Relaxed point defects in Na2ReN3 (Cmc21)

Each is one defect in a periodic cell, named by the atoms that it adds and removes. Nearby atoms may have rearranged, and its site needn't be the most stable one. Unless it was free, the lattice is the bulk crystal's, which may come from another functional.

One N vacancy (N35Na24Re12, charge -3), loosely relaxed in r2SCAN:
71
Lattice="-10.8231 0 0 -5.4115 9.6117 0 0 0 -11.0348" pbc="T T T"
Na -12.62 7.659 -10.998
Na -9.022 7.667 -10.989
Re -5.408 1.095 -10.932
Re -5.411 7.657 -10.878
N -10.828 3.546 -9.455
N -5.408 0.7 -9.062
N -5.422 7.021 -9.076
N -6.861 4.446 -8.667
N -3.971 4.452 -8.667
N -12.27 7.72 -8.58
N -9.378 7.725 -8.574
Na -12.613 5.353 -8.53
Na -9.041 5.357 -8.53
Na -7.167 2.183 -8.183
Na -3.644 2.188 -8.19
Re -5.418 5.365 -8.218
Na -14.489 8.637 -8.241
Na -7.165 8.639 -8.228
Re -10.827 8.651 -8.172
Re -10.821 2.372 -7.996
N -9.355 1.399 -7.93
N -1.461 1.395 -7.921
N -5.42 5.704 -6.348
N -10.835 8.976 -6.31
N -12.312 5.103 -6.087
N -9.353 5.104 -6.087
Re -10.832 4.151 -5.935
N -14.768 8.3 -5.8
N -6.884 8.3 -5.786
N -6.858 1.968 -5.706
N -3.965 1.959 -5.709
Na -12.592 7.416 -5.56
Na -9.068 7.417 -5.561
Na -9.035 1.022 -5.49
Na -1.78 1.023 -5.486
Na -7.198 4.29 -5.476
Na -3.645 4.285 -5.475
Re -5.414 1.008 -5.365
Re -5.412 7.37 -5.436
N -10.83 3.064 -4.413
N -5.415 0.5 -3.561
N -5.397 6.885 -3.642
N -12.281 7.525 -3
N -9.384 7.52 -3.022
N -9.323 0.999 -2.926
N -1.486 0.989 -2.915
Re -10.818 1.959 -2.91
N -3.928 4.342 -2.943
N -6.903 4.357 -2.942
Na -7.162 2.028 -2.782
Na -3.653 2.016 -2.786
Na -12.578 5.193 -2.692
Na -9.083 5.194 -2.691
Na -14.497 8.323 -2.69
Na -7.153 8.307 -2.709
Re -5.411 5.273 -2.62
Re -10.829 8.468 -2.633
N -10.817 3.084 -1.394
N -5.406 6.114 -0.913
N -10.819 9.068 -0.828
Na -9.099 1.319 -0.3
Na -1.723 1.307 -0.333
N -6.856 2.026 -0.294
N -3.96 2.029 -0.288
N -12.319 5.376 -0.23
N -9.338 5.387 -0.22
Re -10.827 4.424 -0.069
Na -7.149 4.392 -0.074
Na -3.685 4.395 -0.069
N -14.767 8.626 -0.091
N -6.875 8.62 -0.118

One N vacancy (N35Na24Re12, charge -1), loosely relaxed in r2SCAN:
71
Lattice="-10.8231 0 0 -5.4115 9.6117 0 0 0 -11.0348" pbc="T T T"
Na -12.625 7.589 -10.993
Na -9.026 7.588 -10.991
Re -5.414 1.019 -10.936
Re -5.413 7.474 -10.859
N -10.829 3.578 -9.419
N -5.405 0.785 -9.047
N -5.418 7.171 -8.985
N -6.829 4.53 -8.652
N -3.981 4.542 -8.65
N -12.256 7.785 -8.597
N -9.389 7.781 -8.597
Na -12.571 5.389 -8.53
Na -9.063 5.383 -8.533
Na -7.189 2.229 -8.182
Na -3.621 2.235 -8.186
Re -5.41 5.455 -8.185
Na -14.471 8.691 -8.201
Re -10.821 8.712 -8.178
Na -7.179 8.689 -8.194
Re -10.822 2.393 -7.965
N -9.355 1.416 -7.91
N -1.463 1.414 -7.894
N -5.416 5.642 -6.29
N -10.823 8.949 -6.296
N -12.308 5.125 -6.107
N -9.34 5.119 -6.11
Re -10.826 4.18 -5.926
N -6.855 8.249 -5.789
N -14.81 8.255 -5.793
N -6.844 1.934 -5.713
N -3.992 1.944 -5.715
Na -12.585 7.403 -5.586
Na -9.079 7.397 -5.587
Na -9.056 1.029 -5.488
Na -1.781 1.021 -5.485
Na -7.238 4.252 -5.495
Na -3.59 4.26 -5.498
Re -5.415 0.975 -5.356
Re -5.418 7.313 -5.404
N -10.828 3.133 -4.369
N -5.414 0.608 -3.503
N -5.416 7.015 -3.528
N -9.405 7.597 -3.051
N -9.323 1.019 -2.962
N -1.502 1.018 -2.961
N -6.851 4.445 -2.972
N -3.964 4.456 -2.978
N -12.247 7.6 -3.047
Re -10.824 1.977 -2.911
Na -7.196 2.09 -2.803
Na -3.635 2.1 -2.822
Na -12.552 5.245 -2.725
Na -9.088 5.242 -2.719
Na -14.445 8.389 -2.715
Na -7.21 8.387 -2.723
Re -5.41 5.395 -2.596
Re -10.825 8.552 -2.632
N -10.824 2.998 -1.332
N -10.822 8.95 -0.768
N -5.409 5.819 -0.747
Na -9.109 1.201 -0.367
Na -1.739 1.184 -0.409
N -6.854 1.939 -0.329
N -3.985 1.951 -0.341
N -12.313 5.339 -0.274
N -9.333 5.337 -0.267
N -14.817 8.441 -0.206
N -6.835 8.433 -0.216
Re -10.825 4.386 -0.065
Na -7.201 4.292 -0.037
Na -3.617 4.297 -0.033

One Re vacancy (N36Na24Re11, charge -5), loosely relaxed in r2SCAN:
71
Lattice="-10.8231 0 0 -5.4115 9.6117 0 0 0 -11.0348" pbc="T T T"
Re -10.83 4.32 -10.974
Na -7.159 4.482 -10.956
Re -5.412 1.224 -10.913
Na -3.631 4.479 -10.946
Re -5.435 7.566 -10.945
N -5.469 6.658 -9.315
N -5.434 0.305 -9.244
N -10.848 3.977 -9.247
N -10.958 0.696 -8.683
N -9.928 1.135 -8.591
N -12.311 7.445 -8.518
N -9.348 7.452 -8.512
N -6.914 4.197 -8.417
N -3.912 4.266 -8.44
Na -7.166 1.915 -8.322
Na -3.83 1.99 -8.335
Na -14.518 8.009 -8.313
Na -7.151 8.111 -8.302
Na -9.136 5.084 -8.183
Re -5.432 5.144 -8.19
Re -10.833 8.373 -8.199
Na -12.508 5.104 -8.147
N -5.428 6.05 -6.494
N -10.836 9.022 -6.371
N -10.859 2.626 -6.15
N -6.893 1.939 -5.887
N -3.97 1.953 -5.912
N -14.781 8.549 -5.947
N -6.89 8.55 -5.921
N -9.339 5.141 -5.756
N -12.311 5.178 -5.732
Na -7.175 4.29 -5.61
Na -3.649 4.298 -5.63
Re -5.424 1.032 -5.461
Na -12.6 7.509 -5.53
Na -9.07 7.477 -5.539
Re -5.42 7.624 -5.527
Na -9.107 1.226 -5.396
Na -1.765 1.226 -5.373
Re -10.832 4.215 -5.365
N -5.411 7.102 -3.69
N -5.402 0.717 -3.598
N -10.829 3.884 -3.437
N -6.861 4.495 -3.153
N -3.952 4.493 -3.179
N -12.335 7.733 -3.077
N -9.355 7.696 -3.092
N -1.479 1.278 -2.951
N -9.356 1.288 -2.947
Na -12.598 5.396 -2.816
Na -9.049 5.372 -2.777
Re -5.402 5.43 -2.771
Na -7.18 8.527 -2.761
Na -7.138 2.187 -2.731
Na -3.696 2.195 -2.718
Na -14.512 8.54 -2.718
Re -10.832 8.611 -2.697
Re -10.832 2.235 -2.587
N -5.381 5.958 -0.987
N -10.811 9.219 -0.957
N -10.836 2.518 -0.752
Na -1.839 1.141 -0.37
N -12.302 5.25 -0.402
N -9.326 5.213 -0.372
Na -8.984 1.174 -0.345
N -6.904 2.149 -0.172
N -6.94 8.479 -0.192
N -3.908 2.146 -0.136
N -14.76 8.517 -0.111
Na -9.146 7.52 -0.025
Na -12.539 7.557 -0.023

One Re vacancy (N36Na24Re11, charge -3), loosely relaxed in r2SCAN:
71
Lattice="-10.8231 0 0 -5.4115 9.6117 0 0 0 -11.0348" pbc="T T T"
Re -10.831 4.309 -10.988
Na -7.154 4.398 -11.004
Na -9.084 7.417 -11.011
Re -5.399 1.029 -10.88
Re -5.436 7.54 -10.945
N -10.855 4.01 -9.253
N -5.457 6.716 -9.277
N -5.371 0.655 -9.012
N -10.968 0.741 -8.732
N -9.934 1.154 -8.613
N -12.269 7.686 -8.556
N -6.91 4.229 -8.503
N -3.911 4.288 -8.538
N -9.416 7.621 -8.539
Na -14.531 8.099 -8.335
Na -7.157 8.152 -8.331
Na -7.281 2.006 -8.248
Na -3.606 2.092 -8.229
Na -9.128 5.143 -8.223
Na -12.519 5.206 -8.195
Re -5.424 5.156 -8.213
Re -10.824 8.592 -8.129
N -5.417 5.987 -6.48
N -10.821 8.9 -6.255
N -10.878 2.619 -6.192
N -14.787 8.515 -5.951
N -6.893 8.498 -5.952
N -6.863 1.882 -5.855
N -3.993 1.907 -5.855
N -9.341 5.119 -5.795
N -12.318 5.183 -5.781
Na -7.166 4.301 -5.607
Na -3.66 4.318 -5.602
Na -9.021 7.414 -5.53
Na -12.664 7.469 -5.49
Re -5.423 7.583 -5.534
Re -5.421 0.975 -5.407
Na -9.149 1.199 -5.401
Na -1.715 1.173 -5.365
Re -10.848 4.206 -5.408
N -5.421 7.097 -3.685
N -5.407 0.765 -3.517
N -10.852 3.868 -3.477
N -6.865 4.498 -3.158
N -3.954 4.503 -3.167
N -9.419 7.753 -3.078
N -9.353 1.292 -2.963
N -1.471 1.253 -2.966
N -12.285 7.795 -3.046
Na -7.197 2.234 -2.78
Na -3.619 2.242 -2.78
Na -12.59 5.39 -2.817
Na -9.073 5.351 -2.815
Re -5.41 5.431 -2.763
Na -7.163 8.521 -2.733
Na -14.544 8.553 -2.717
Re -10.837 2.231 -2.606
Re -10.833 8.701 -2.638
N -5.397 5.926 -0.963
N -10.847 2.512 -0.768
N -10.816 8.99 -0.757
Na -9.002 1.15 -0.386
Na -1.816 1.106 -0.386
N -12.306 5.234 -0.428
N -9.316 5.178 -0.403
N -3.982 1.988 -0.262
N -6.836 1.975 -0.224
N -6.943 8.451 -0.189
N -14.768 8.496 -0.137
Na -3.631 4.414 -0.004
Na -12.614 7.472 -0.016

One Re vacancy (N36Na24Re11, charge -1), loosely relaxed in r2SCAN:
71
Lattice="-10.8231 0 0 -5.4115 9.6117 0 0 0 -11.0348" pbc="T T T"
Re -10.807 4.278 -10.998
Re -5.425 1.017 -10.886
Re -5.406 7.41 -10.917
N -10.757 3.965 -9.265
N -5.456 0.73 -9.003
N -5.403 7.094 -9.045
N -10.285 1.018 -8.752
N -11.392 1.22 -8.68
N -6.839 4.493 -8.592
N -3.971 4.494 -8.578
N -12.226 7.681 -8.596
N -9.38 7.741 -8.597
Na -7.241 2.232 -8.294
Na -3.65 2.217 -8.296
Na -12.463 5.203 -8.283
Na -14.396 8.358 -8.264
Na -9.15 5.267 -8.236
Re -5.407 5.419 -8.166
Na -7.207 8.383 -8.249
Re -10.824 8.643 -8.156
N -5.422 5.714 -6.291
N -10.832 8.87 -6.271
N -10.811 2.536 -6.181
N -6.86 1.864 -5.929
N -3.985 1.867 -5.916
N -12.315 5.067 -5.853
N -14.797 8.332 -5.894
N -6.834 8.354 -5.888
N -9.333 5.089 -5.83
Re -5.424 0.958 -5.452
Na -7.221 4.21 -5.543
Na -3.612 4.218 -5.541
Na -12.573 7.357 -5.515
Na -9.059 7.379 -5.5
Re -5.41 7.407 -5.452
Na -9.129 1.102 -5.393
Na -1.704 1.134 -5.382
Re -10.822 4.144 -5.438
N -5.433 0.763 -3.56
N -5.413 7.148 -3.574
N -10.821 3.847 -3.497
N -6.83 4.527 -3.103
N -3.984 4.536 -3.086
N -12.232 7.744 -3.075
N -9.384 7.785 -3.074
N -9.357 1.245 -2.986
N -1.487 1.272 -2.969
Na -7.213 2.216 -2.772
Na -3.648 2.212 -2.772
Na -12.533 5.348 -2.774
Na -9.107 5.378 -2.822
Na -14.44 8.544 -2.777
Na -7.175 8.571 -2.765
Re -5.413 5.473 -2.683
Re -10.821 8.704 -2.658
Re -10.822 2.211 -2.62
N -10.807 2.483 -0.782
N -5.429 5.77 -0.801
N -10.827 8.986 -0.768
Na -9.008 1.054 -0.428
Na -1.81 1.085 -0.425
N -12.326 5.159 -0.376
N -9.337 5.204 -0.442
N -6.848 1.967 -0.269
N -14.783 8.344 -0.26
N -3.984 1.959 -0.23
N -6.836 8.377 -0.241
Na -7.247 4.322 -0.016
Na -3.606 4.311 -0.013
Na -12.56 7.406 -0.015
Na -9.062 7.437 -0.015

One interstitial N atom (N37Na24Re12, charge +1), loosely relaxed in r2SCAN:
73
Lattice="-10.8231 0 0 -5.4115 9.6117 0 0 0 -11.0348" pbc="T T T"
Re -5.402 1.014 -10.955
Na -1.937 0.993 -10.992
Na -3.548 4.394 -10.952
Na -9.106 7.348 -11.022
Re -5.447 7.388 -10.952
Re -10.754 4.256 -10.813
N -12.112 5.601 -10.836
N -11.244 6.556 -10.164
N -11.794 7.321 -9.163
N -5.344 0.663 -9.084
N -5.351 7.082 -9.078
N -10.475 3.791 -9.028
N -6.79 4.461 -8.659
N -1.375 1.361 -8.618
N -9.349 1.086 -8.492
N -3.929 4.498 -8.537
N -9.154 7.845 -8.463
Na -7.164 2.129 -8.328
Na -3.631 2.158 -8.349
Na -14.327 8.395 -8.302
Re -10.707 8.57 -8.263
Na -6.964 8.645 -8.269
Na -12.528 5.188 -8.232
Na -8.917 5.418 -8.186
Re -5.391 5.417 -8.186
Re -10.705 2.142 -8.123
N -11.118 8.819 -6.432
N -10.763 2.457 -6.251
N -5.466 5.692 -6.308
N -4.049 1.766 -5.99
N -6.897 1.907 -5.876
N -12.263 5.053 -5.868
N -6.816 8.347 -5.853
N -9.401 5.112 -5.809
N -14.775 8.249 -5.826
Na -3.678 4.161 -5.586
Na -9.059 7.486 -5.621
Re -5.505 0.895 -5.528
Na -9.046 0.964 -5.531
Na -1.817 1.047 -5.531
Na -7.188 4.215 -5.514
Re -10.821 4.151 -5.412
Re -5.423 7.36 -5.427
Na -12.636 7.35 -5.341
N -5.442 0.67 -3.644
N -10.862 3.932 -3.526
N -5.468 7.097 -3.549
N -9.436 7.655 -3.216
N -1.512 1.338 -3.077
N -6.77 4.431 -3.078
N -3.911 4.541 -3.122
Na -8.972 5.342 -2.884
N -12.311 7.753 -2.937
N -9.495 1.373 -2.802
Na -12.578 5.424 -2.812
Na -14.576 8.621 -2.79
Na -7.243 8.565 -2.77
Na -7.215 2.12 -2.743
Na -3.749 2.205 -2.729
Re -5.372 5.424 -2.68
Re -10.793 8.65 -2.71
Re -10.963 2.312 -2.584
N -10.603 9.006 -0.869
N -5.358 5.724 -0.807
N -11.251 2.753 -0.713
N -9.316 4.942 -0.475
Na -12.712 7.827 -0.457
N -14.918 8.421 -0.355
N -6.933 1.799 -0.31
N -4.067 2.11 -0.281
N -6.93 8.26 -0.294
Na -7.065 4.17 -0.071
Na -9.179 1.109 -0.019

One interstitial N atom (N37Na24Re12, charge -1), loosely relaxed in r2SCAN:
73
Lattice="-10.8231 0 0 -5.4115 9.6117 0 0 0 -11.0348" pbc="T T T"
Re -10.835 4.211 -10.957
Na -7.26 4.259 -10.998
Re -5.392 7.333 -10.958
Na -12.588 7.399 -11.028
Re -5.462 0.999 -10.944
N -5.486 0.747 -9.059
N -10.858 3.923 -9.103
N -5.377 7.088 -9.072
N -1.459 1.246 -8.923
N -9.379 1.197 -8.821
N -4.028 4.449 -8.609
N -12.233 7.688 -8.609
N -9.378 7.79 -8.608
N -6.898 4.537 -8.546
Re -10.838 2.098 -8.4
Na -3.598 2.125 -8.3
Na -12.608 5.322 -8.293
Na -14.436 8.562 -8.28
Na -7.14 8.595 -8.346
Na -7.313 2.199 -8.244
Na -9.152 5.396 -8.23
Re -5.424 5.429 -8.172
Re -10.84 8.679 -8.193
N -11.04 2.07 -6.492
N -10.03 3.036 -6.445
N -5.374 5.716 -6.298
N -10.866 8.97 -6.316
N -12.2 5.119 -5.912
N -6.741 8.376 -5.871
N -4.004 1.926 -5.811
N -6.867 1.968 -5.821
N -14.715 8.282 -5.803
N -9.293 5.614 -5.576
Na -9.087 1.023 -5.468
Na -7.237 4.307 -5.545
Na -3.558 4.25 -5.549
Na -12.518 7.41 -5.541
Re -5.455 1.01 -5.411
Na -1.844 1.037 -5.355
Re -10.623 4.489 -5.388
Re -5.36 7.387 -5.419
Na -8.96 7.81 -5.436
N -10.716 3.781 -3.6
N -5.482 0.707 -3.534
N -5.406 7.093 -3.542
N -6.822 4.479 -3.114
N -3.958 4.499 -3.095
N -12.149 7.616 -3.105
N -9.404 1.161 -3.023
N -1.475 1.295 -3.005
N -9.296 7.838 -2.989
Na -7.254 2.182 -2.785
Na -3.68 2.167 -2.773
Na -12.547 5.281 -2.77
Na -9.012 5.455 -2.784
Na -14.376 8.475 -2.812
Re -10.802 2.184 -2.661
Re -5.401 5.414 -2.671
Na -7.076 8.587 -2.717
Re -10.81 8.66 -2.638
N -10.778 2.545 -0.801
N -5.434 5.65 -0.785
N -10.906 8.924 -0.76
N -4.016 1.899 -0.35
N -6.869 1.951 -0.362
N -12.299 5.106 -0.353
N -14.78 8.234 -0.387
N -9.413 5.184 -0.337
N -6.815 8.281 -0.337
Na -1.788 1.036 -0.205
Na -9.053 0.977 -0.145
Na -3.637 4.218 -0.004
Na -9.05 7.487 -0.016

One interstitial N atom (N37Na24Re12, charge -3), loosely relaxed in r2SCAN:
73
Lattice="-10.8231 0 0 -5.4115 9.6117 0 0 0 -11.0348" pbc="T T T"
Na -3.477 4.106 -10.957
Re -5.388 7.315 -10.952
Na -9.08 7.411 -10.983
Re -5.43 0.955 -10.923
Na -9.189 1.138 -10.897
Re -10.816 4.114 -10.834
N -11.277 2.165 -10.362
N -5.411 7.073 -9.063
N -5.35 0.778 -9.029
N -10.986 4.109 -8.94
N -12.305 7.832 -8.661
N -6.82 4.479 -8.626
N -9.448 7.737 -8.565
Re -10.968 2.063 -8.52
N -3.969 4.457 -8.523
N -9.329 1.3 -8.404
Na -9.116 5.314 -8.397
Na -7.207 2.187 -8.295
Na -14.545 8.63 -8.299
Na -3.49 2.105 -8.172
Re -5.41 5.407 -8.163
Na -12.61 5.488 -8.202
Re -10.859 8.706 -8.17
Na -7.232 8.359 -8.065
N -1.452 0.952 -8.042
N -10.987 2.879 -6.607
N -5.479 5.705 -6.285
N -10.897 8.984 -6.286
N -9.374 5.264 -5.992
Na -9.154 1.233 -5.937
N -12.339 5.411 -5.853
N -14.937 8.363 -5.89
N -6.787 2.026 -5.833
N -3.933 1.897 -5.688
Na -1.602 1.102 -5.634
Na -3.573 4.271 -5.59
Re -10.885 4.381 -5.621
N -6.951 8.241 -5.588
Na -7.319 4.322 -5.454
Na -9.192 7.461 -5.463
Re -5.428 1.021 -5.362
Re -5.447 7.353 -5.358
Na -12.713 7.615 -5.433
N -10.877 3.92 -3.787
N -9.322 1.264 -3.57
N -5.51 0.693 -3.486
N -5.273 7.072 -3.486
N -4.03 4.397 -3.157
N -6.888 4.565 -2.978
N -12.334 7.704 -2.993
N -9.47 7.685 -3.032
Na -3.562 2.116 -2.881
Re -10.621 2.266 -2.887
Na -7.195 8.557 -2.934
N -1.349 1.324 -2.841
Na -12.589 5.28 -2.85
Na -14.507 8.708 -2.759
Na -7.342 2.203 -2.705
Re -5.371 5.394 -2.625
Re -10.89 8.633 -2.601
Na -9.249 5.21 -2.511
N -9.995 2.914 -1.315
N -5.223 5.618 -0.741
N -10.861 8.864 -0.715
Na -1.819 0.902 -0.52
N -12.225 4.984 -0.472
N -4.028 1.866 -0.418
N -6.857 8.127 -0.435
N -6.876 1.867 -0.294
N -14.83 8.335 -0.314
Na -12.616 7.303 -0.064
Na -7.225 4.212 -0.044
N -9.347 5.141 -0.018

One interstitial N atom (N37Na24Re12, charge +2, atomic moments summing to 0.7 μB), loosely relaxed in r2SCAN:
73
Lattice="-10.8231 0 0 -5.4115 9.6117 0 0 0 -11.0348" pbc="T T T"
Re -5.444 1.018 -10.957
Na -1.927 1.005 -11.017
Na -9.061 7.417 -11.011
Re -5.429 7.37 -10.974
Na -3.573 4.39 -10.866
Re -10.643 4.167 -10.797
N -12.003 5.506 -10.449
N -11.243 6.554 -9.943
N -5.52 0.684 -9.068
N -10.094 3.643 -9.114
N -5.393 7.067 -9.1
N -11.844 7.355 -9.017
N -1.396 1.499 -8.678
N -6.8 4.435 -8.738
N -9.15 7.989 -8.5
N -9.425 0.883 -8.415
Na -3.693 2.176 -8.352
N -3.957 4.511 -8.444
Na -7.296 2.169 -8.286
Na -14.296 8.234 -8.322
Na -6.886 8.745 -8.285
Re -5.452 5.416 -8.19
Na -8.841 5.501 -8.199
Re -10.708 8.663 -8.216
Re -10.657 2.102 -8.143
Na -12.584 5.112 -8.108
N -11.029 8.842 -6.39
N -10.727 2.493 -6.297
N -5.653 5.715 -6.329
N -4.099 1.832 -5.968
N -9.433 5.19 -5.896
N -6.752 8.472 -5.866
N -6.952 1.885 -5.838
N -12.291 5.028 -5.77
N -14.728 8.123 -5.835
Na -3.773 4.217 -5.654
Na -9.101 0.854 -5.595
Na -8.964 7.537 -5.586
Re -5.522 0.934 -5.481
Na -1.847 1.144 -5.53
Na -7.261 4.2 -5.459
Re -10.785 4.17 -5.433
Na -12.573 7.363 -5.375
Re -5.449 7.367 -5.439
N -5.459 0.693 -3.606
N -10.711 3.926 -3.558
N -5.533 7.095 -3.565
N -3.97 4.541 -3.19
Na -12.636 5.353 -3.197
N -9.389 7.725 -3.189
N -1.538 1.422 -3.117
N -6.818 4.428 -3.054
N -12.253 7.694 -2.956
Na -8.959 5.417 -2.868
N -9.528 1.281 -2.826
Na -7.28 2.12 -2.791
Na -14.551 8.549 -2.817
Na -7.198 8.638 -2.781
Na -3.769 2.24 -2.73
Re -5.411 5.423 -2.697
Re -10.786 8.66 -2.694
Re -10.935 2.311 -2.625
N -11.217 2.741 -0.752
N -5.345 5.705 -0.82
N -10.657 8.994 -0.834
N -9.324 5.004 -0.488
Na -12.686 7.651 -0.5
N -6.938 1.825 -0.362
N -14.848 8.342 -0.359
N -6.878 8.291 -0.338
N -4.08 2.084 -0.244
Na -9.16 1.01 -0.051
Na -7.061 4.18 -0.121

One interstitial N atom (N37Na24Re12, charge -2, atomic moments summing to 0.7 μB), loosely relaxed in r2SCAN:
73
Lattice="-10.8231 0 0 -5.4115 9.6117 0 0 0 -11.0348" pbc="T T T"
Na -3.419 4.126 -10.984
Re -5.381 7.323 -10.951
Na -9.074 7.459 -10.957
Re -5.433 0.967 -10.928
Na -9.169 1.15 -10.912
Re -10.795 4.151 -10.916
N -9.325 5.174 -10.922
N -11.383 2.31 -10.271
N -5.401 7.052 -9.069
N -5.35 0.754 -9.041
N -11.152 4.04 -8.984
N -12.309 7.806 -8.662
N -6.855 4.484 -8.591
N -9.312 1.272 -8.47
N -3.998 4.421 -8.533
N -9.457 7.714 -8.548
Re -10.933 2.033 -8.405
Na -9.162 5.294 -8.399
Na -7.164 2.184 -8.3
Na -14.538 8.593 -8.307
Na -3.466 2.074 -8.231
Re -5.42 5.394 -8.16
Na -12.694 5.504 -8.184
Re -10.868 8.689 -8.173
N -1.395 0.87 -8.067
Na -7.238 8.284 -8.072
N -10.918 2.846 -6.604
N -5.465 5.715 -6.286
N -10.917 8.977 -6.292
N -9.411 5.296 -5.975
Na -9.091 1.183 -5.878
N -12.352 5.358 -5.852
N -14.911 8.365 -5.881
N -6.782 2.036 -5.84
N -3.923 1.873 -5.738
Na -1.623 1.069 -5.634
Na -3.624 4.241 -5.595
Re -10.884 4.372 -5.609
N -6.929 8.255 -5.601
Na -7.317 4.345 -5.469
Na -9.171 7.502 -5.462
Re -5.424 1.018 -5.384
Re -5.431 7.361 -5.358
Na -12.7 7.594 -5.449
N -10.88 3.899 -3.789
N -5.493 0.698 -3.507
N -9.342 1.262 -3.518
N -5.277 7.077 -3.487
N -4.052 4.391 -3.172
N -6.912 4.584 -2.969
N -12.315 7.709 -3.022
N -9.452 7.688 -3.034
Na -3.583 2.114 -2.85
Re -10.645 2.263 -2.862
Na -12.621 5.305 -2.925
Na -7.18 8.546 -2.901
N -1.362 1.326 -2.828
Na -14.488 8.687 -2.75
Na -7.308 2.211 -2.72
Re -5.38 5.399 -2.63
Re -10.875 8.64 -2.62
Na -9.243 5.254 -2.541
N -10.032 2.914 -1.271
N -5.206 5.632 -0.75
N -10.861 8.887 -0.737
N -12.156 5.048 -0.581
Na -1.832 0.911 -0.477
N -4.026 1.887 -0.398
N -6.854 8.144 -0.414
N -6.879 1.888 -0.288
N -14.829 8.356 -0.301
Na -12.612 7.347 -0.083
Na -7.185 4.238 -0.007

N in place of one Na atom (N37Na23Re12, charge +2), loosely relaxed in r2SCAN:
72
Lattice="-10.8231 0 0 -5.4115 9.6117 0 0 0 -11.0348" pbc="T T T"
Re -10.775 4.228 -11.013
Na -3.834 4.27 -10.993
Na -8.944 7.635 -11.03
Re -5.895 0.854 -10.848
N -7.734 1.356 -10.844
Re -5.12 7.789 -10.848
N -14.458 8.961 -10.678
N -8.779 0.607 -10.273
N -5.311 0.689 -9.095
N -9.278 1.126 -9.107
N -10.583 3.887 -9.127
N -5.302 7.081 -9.121
N -1.393 1.475 -8.829
N -6.86 4.506 -8.818
N -12.108 7.598 -8.674
N -4.006 4.44 -8.572
N -9.262 7.796 -8.568
Re -10.679 2.19 -8.439
Na -12.576 5.228 -8.376
Na -7.082 8.687 -8.369
Na -7.18 2.253 -8.259
Re -5.45 5.406 -8.272
Na -8.98 5.479 -8.349
Re -10.761 8.609 -8.175
Na -3.628 2.146 -8.139
Na -14.295 8.353 -8.108
N -10.509 2.406 -6.568
N -5.603 5.7 -6.397
N -10.866 8.872 -6.306
N -12.228 4.843 -5.987
N -9.382 5.182 -5.966
N -6.708 8.493 -6.009
N -6.858 1.906 -5.941
N -4.004 1.838 -5.697
N -14.69 8.095 -5.735
Re -10.695 4.069 -5.605
Na -3.706 4.266 -5.641
Na -8.922 7.532 -5.593
Na -8.998 0.864 -5.51
Na -7.23 4.213 -5.538
Na -12.454 7.196 -5.511
Re -5.463 7.356 -5.506
Re -5.492 0.932 -5.416
Na -1.699 1.162 -5.444
N -10.638 3.783 -3.734
N -5.758 7.043 -3.668
N -5.691 0.646 -3.548
N -9.56 1.043 -3.216
N -4.05 4.61 -3.204
N -12.183 7.501 -3.055
N -9.344 7.848 -3.068
Na -14.403 8.374 -3.118
Na -3.886 2.231 -2.913
N -1.57 1.484 -2.841
Na -12.575 5.143 -2.827
Na -9.035 5.481 -2.752
Na -7.154 8.724 -2.755
Re -10.774 2.208 -2.716
Re -10.873 8.609 -2.664
Re -5.355 5.584 -2.562
Na -7.413 2.085 -2.528
N -6.784 4.56 -2.352
N -4.662 6.413 -0.953
N -10.447 2.649 -0.914
N -10.94 8.922 -0.767
N -5.162 2.244 -0.524
N -9.56 5.423 -0.388
N -12.391 4.857 -0.295
Na -1.554 1.251 -0.225
N -6.639 8.537 -0.202
Na -7.459 3.999 -0.07
Na -12.566 7.227 -0.094

N in place of one Na atom (N37Na23Re12, charge +4), loosely relaxed in r2SCAN:
72
Lattice="-10.8231 0 0 -5.4115 9.6117 0 0 0 -11.0348" pbc="T T T"
Re -10.72 4.163 -11.015
Na -8.948 7.619 -11.001
Na -3.835 4.261 -10.937
Re -5.862 0.853 -10.835
Re -5.205 7.785 -10.805
N -14.509 9.036 -10.831
N -7.743 1.258 -10.645
N -8.753 0.513 -10.192
N -5.129 0.71 -9.148
N -10.427 3.777 -9.135
N -5.459 7.18 -9.113
N -9.269 0.916 -8.992
N -1.403 1.536 -8.918
N -6.74 4.474 -8.896
N -12.087 7.697 -8.813
N -3.928 4.612 -8.485
N -9.247 7.738 -8.549
Re -10.675 2.131 -8.418
Na -12.452 5.299 -8.414
Na -8.886 5.439 -8.302
Na -7.147 8.794 -8.307
Na -7.181 2.25 -8.247
Re -5.452 5.45 -8.229
Re -10.718 8.625 -8.218
Na -3.595 2.251 -8.124
Na -14.229 8.264 -8.024
N -10.641 2.354 -6.594
N -5.723 5.681 -6.387
N -10.877 8.876 -6.356
N -12.174 4.891 -6.022
N -9.347 5.112 -5.954
N -6.669 8.526 -5.989
N -6.908 1.887 -5.947
N -4.059 1.882 -5.729
N -14.688 8.003 -5.715
Na -9.036 0.798 -5.575
Re -10.696 4.057 -5.593
Na -3.683 4.32 -5.644
Na -8.919 7.513 -5.625
Re -5.486 7.338 -5.48
Re -5.52 0.932 -5.449
Na -1.783 1.157 -5.371
Na -7.217 4.166 -5.36
Na -12.417 7.207 -5.429
N -10.678 3.824 -3.728
N -5.714 0.628 -3.581
N -5.787 7.064 -3.632
N -9.612 1.046 -3.312
N -4.06 4.671 -3.174
N -9.341 7.863 -3.119
Na -14.396 8.391 -3.105
N -12.174 7.489 -2.966
Na -3.928 2.269 -2.948
N -1.596 1.535 -2.825
Na -12.573 5.118 -2.781
Na -9.066 5.502 -2.779
Na -7.174 8.775 -2.784
Na -7.434 2.09 -2.688
Re -10.783 2.216 -2.744
Re -10.854 8.619 -2.674
Re -5.406 5.593 -2.553
N -6.813 4.531 -2.444
N -10.366 2.609 -0.945
N -4.805 6.373 -0.85
N -10.878 8.966 -0.767
N -5.222 2.266 -0.547
N -9.563 5.408 -0.397
Na -1.664 1.342 -0.292
N -6.653 8.589 -0.264
N -12.364 4.752 -0.219
Na -12.438 7.162 -0.179
Na -7.422 4.025 -0.136
